Relaxed structures from a DFT study of Al on W's site in a stack of orthorhombic Hf0.5Zr0.5O2 between W(001) electrodes

They can include metastable forms and reference structures, such as a clean host or a free molecule. Learned potentials proposed many of the starting structures, and made any amorphous part.

A periodic cell (AlHf30O120W77Zr30), relaxed in r2SCAN:
258
Lattice="11.3919 0 0 0.3881 11.6729 0 0.2704 -0.4301 26.0584" pbc="T T T"
W 10.176 6.894 0.046
W 10.883 2.37 0.083
W 3.97 3.277 0.097
W 8.309 4.194 0.063
W 9.487 11.408 0.055
W 8.694 1.965 1.429
W 10.561 4.667 1.437
W 9.826 9.122 1.445
W 2.82 9.995 1.447
W 7.256 10.924 1.434
W 11.282 0.15 1.455
W 4.243 1.074 1.54
W 1.72 2.868 1.465
W 6.156 3.752 1.461
W 3.606 5.512 1.507
W 7.989 6.461 1.464
W 1.002 7.359 1.465
W 5.452 8.281 1.486
W 2.09 0.605 3.102
W 6.495 1.509 3.054
W 10.915 2.421 3.091
W 3.92 3.302 3.131
W 8.35 4.214 3.102
W 1.344 5.087 3.07
W 5.795 6.013 3.131
W 10.189 6.897 3.11
W 3.216 7.779 3.071
W 7.641 8.696 3.102
W 0.647 9.573 3.108
W 5.041 10.482 3.06
W 9.474 11.366 3.085
W 7.268 10.95 4.548
W 11.307 0.158 4.6
W 4.298 1.055 4.617
W 8.715 1.961 4.577
W 1.744 2.848 4.614
W 6.137 3.714 4.606
W 10.543 4.665 4.614
W 3.51 5.538 4.615
W 0.995 7.338 4.632
W 5.444 8.281 4.63
W 9.847 9.124 4.641
W 2.855 10.03 4.596
W 8.005 6.477 4.654
Al 5.669 5.969 6.022
W 6.534 1.541 6.21
W 10.908 2.422 6.189
W 8.289 4.209 6.201
W 1.315 5.04 6.229
W 3.248 7.779 6.22
W 0.712 9.59 6.248
W 5.046 10.469 6.198
W 9.484 11.347 6.176
W 2.107 0.602 6.273
W 3.963 3.379 6.275
W 10.164 6.883 6.327
W 7.676 8.71 6.271
W 7.263 10.967 7.484
W 4.353 1.112 7.612
W 11.181 0.132 7.679
W 8.915 1.981 7.671
W 1.732 2.848 7.665
W 10.383 4.586 7.712
W 1.017 7.288 7.663
W 2.95 9.995 7.689
W 6.123 3.949 7.848
W 3.532 5.628 7.839
W 7.518 6.232 7.772
W 5.565 8.105 7.804
W 10.098 9.237 7.847
O 9.913 1.013 9.296
O 1.972 6.195 9.266
O 4.484 6.888 9.256
O 7.547 11.437 9.339
O 4.419 0.893 9.616
O 0.912 2.456 9.631
O 10.984 4.813 9.716
O 3.147 10.289 9.662
Hf 2.362 0.699 9.761
O 6.001 3.384 9.758
O 9.658 9.636 9.788
Hf 9.084 5.9 10.14
Hf 7.62 9.554 10.111
Hf 1.746 4.315 10.241
Hf 6.316 1.395 10.262
Hf 10.321 2.823 10.292
Hf 4.282 8.737 10.324
Hf 5.549 5.344 10.367
Hf 0.897 7.496 10.537
Hf 10.994 11.111 10.496
O 3.548 4.648 11.239
O 1.069 -0.072 11.354
O 2.623 2.089 11.446
O 10.451 6.933 11.355
O 5.942 9.241 11.36
O 11.775 9.262 11.401
O 7.862 2.178 11.46
O 9.341 4.308 11.498
O 7.395 5.917 11.504
O 2.64 8.129 11.57
O 7.391 11.294 11.621
O 4.916 6.94 11.663
O 10.378 1.357 11.809
O 1.371 5.916 11.848
O 0.451 3.555 11.889
O 8.257 8.477 11.892
O 5.258 1.383 12.113
O 3.861 10.556 12.116
O 5.74 4.167 12.25
O 9.925 10.69 12.246
Zr 0.943 1.663 12.683
Zr 4.099 2.954 12.668
Zr 7.66 3.942 12.741
Zr 6.574 7.599 12.742
Zr 10.091 8.708 12.739
Zr 2.052 9.964 12.698
Zr 8.465 0.643 12.787
Zr 10.975 5.215 12.814
Zr 3.284 6.3 12.755
Zr 5.692 11.029 12.794
O 10.385 6.957 13.938
O 1.034 -0.059 13.95
O 2.595 2.103 14.002
O 9.451 4.471 14.022
O 3.404 4.611 13.962
O 0.525 9.104 14.006
O 5.917 9.263 13.98
O 7.056 -0.192 14.127
O 7.932 2.324 14.055
O 4.995 6.759 14.112
O 2.536 7.31 14.418
O 11.53 2.633 14.461
O 7.046 4.977 14.545
O 0.773 5.248 14.528
O 7.719 7.569 14.493
O 4.613 0.242 14.623
O 9.736 0.602 14.562
O 5.217 2.916 14.616
O 9.479 9.555 14.6
O 3.165 9.876 14.597
Hf 11.178 10.685 15.249
Hf 2.707 0.214 15.306
Hf 9.669 2.57 15.308
Hf 1.856 3.643 15.292
Hf 5.139 4.903 15.299
Hf 8.726 6.008 15.309
Hf 0.654 7.287 15.28
Hf 4.257 8.334 15.33
Hf 7.569 9.61 15.31
Hf 6.29 1.368 15.355
O 0.91 -0.267 16.538
O 2.458 1.906 16.54
O 3.364 4.413 16.535
O 10.297 6.742 16.459
O 5.787 9.079 16.545
O 7.845 2.089 16.593
O 9.363 4.26 16.553
O 4.894 6.581 16.647
O 11.817 8.923 16.621
O 7.302 11.244 16.595
O 10.304 1.653 17.045
O 0.695 3.653 17.022
O 1.34 6.32 17.035
O 8.218 8.631 17.037
O 10.04 10.687 16.977
O 5.182 1.35 17.117
O 5.82 4 17.1
O 7.634 6.016 17.106
O 3.113 8.338 17.064
O 3.72 10.98 17.099
Zr 8.608 0.518 17.828
Zr 10.99 5.19 17.753
Zr 10.069 8.7 17.826
Zr 0.794 1.588 17.853
Zr 4.097 2.891 17.877
Zr 7.691 3.969 17.872
Zr 3.184 6.34 17.889
Zr 6.516 7.552 17.873
Zr 2.028 9.874 17.898
Zr 5.607 11.003 17.852
O 10.413 6.968 18.957
O 7.037 -0.155 19.103
O 1.161 -0.048 19.12
O 2.556 2.201 19.097
O 9.52 4.46 19.12
O 3.538 4.665 19.102
O 5.939 9.341 19.119
O 7.978 2.315 19.185
O 5.073 6.871 19.279
O 0.553 9.162 19.355
O 9.445 9.793 19.439
O 9.794 0.605 19.502
O 0.853 5.261 19.518
O 4.648 0.321 19.622
O 11.505 2.616 19.568
O 7.837 7.67 19.568
O 3.334 9.834 19.611
O 5.269 2.91 19.694
O 7.056 4.97 19.658
O 2.634 7.307 19.66
Hf 0.659 7.215 20.235
Hf 8.829 6.081 20.319
Hf 7.595 9.676 20.254
Hf 2.815 0.053 20.448
Hf 6.43 1.345 20.432
Hf 9.645 2.56 20.415
Hf 1.782 3.645 20.355
Hf 5.14 5.009 20.378
Hf 4.34 8.366 20.625
Hf 11.112 10.751 20.574
O 10.404 6.695 21.432
O 2.529 1.824 21.64
O 3.276 4.436 21.649
O 7.547 11.19 21.602
O 9.452 4.32 21.727
O 6.18 8.922 21.722
O 1.461 11.205 21.689
O 7.935 2.202 21.783
O 10.293 1.033 21.874
O 4.849 6.517 21.901
O 10.402 9.558 21.929
O 0.56 3.424 22.029
O 5.784 3.901 22.034
O 7.665 6.257 22.019
O 1.315 6.423 21.988
O 5.254 1.188 22.123
O 4.102 10.773 22.092
O 3.098 8.274 22.276
Zr 4.152 2.786 22.557
Zr 7.602 4.303 22.736
Zr 0.782 1.343 22.755
Zr 11.175 5.309 22.783
Zr 3.05 6.289 23.044
Zr 6.024 10.956 22.983
Zr 6.405 7.415 23.357
Zr 8.884 1.218 23.511
Zr 2.85 9.879 23.621
Zr 10.192 8.923 23.935
O 6.957 0.636 24.036
O 1.508 5.043 24.011
O 8.043 8.461 23.979
O 0.925 9.207 24.028
O 1.939 0.292 24.097
O 10.367 6.623 24.114
O 5.189 9.361 24.111
O 9.785 10.999 24.102
O 10.858 1.882 24.213
O 8.508 3.249 24.215
O 6.614 5.439 24.156
O 3.827 3.334 24.346
W 6.477 0.789 25.923
W 1.778 4.986 25.92
W 5.163 10.183 25.931
W 2.441 0.058 26.03
W 6.011 5.781 25.995
W 3.632 7.106 25.997
W 7.865 8.264 26.047
W 0.957 9.177 26.043
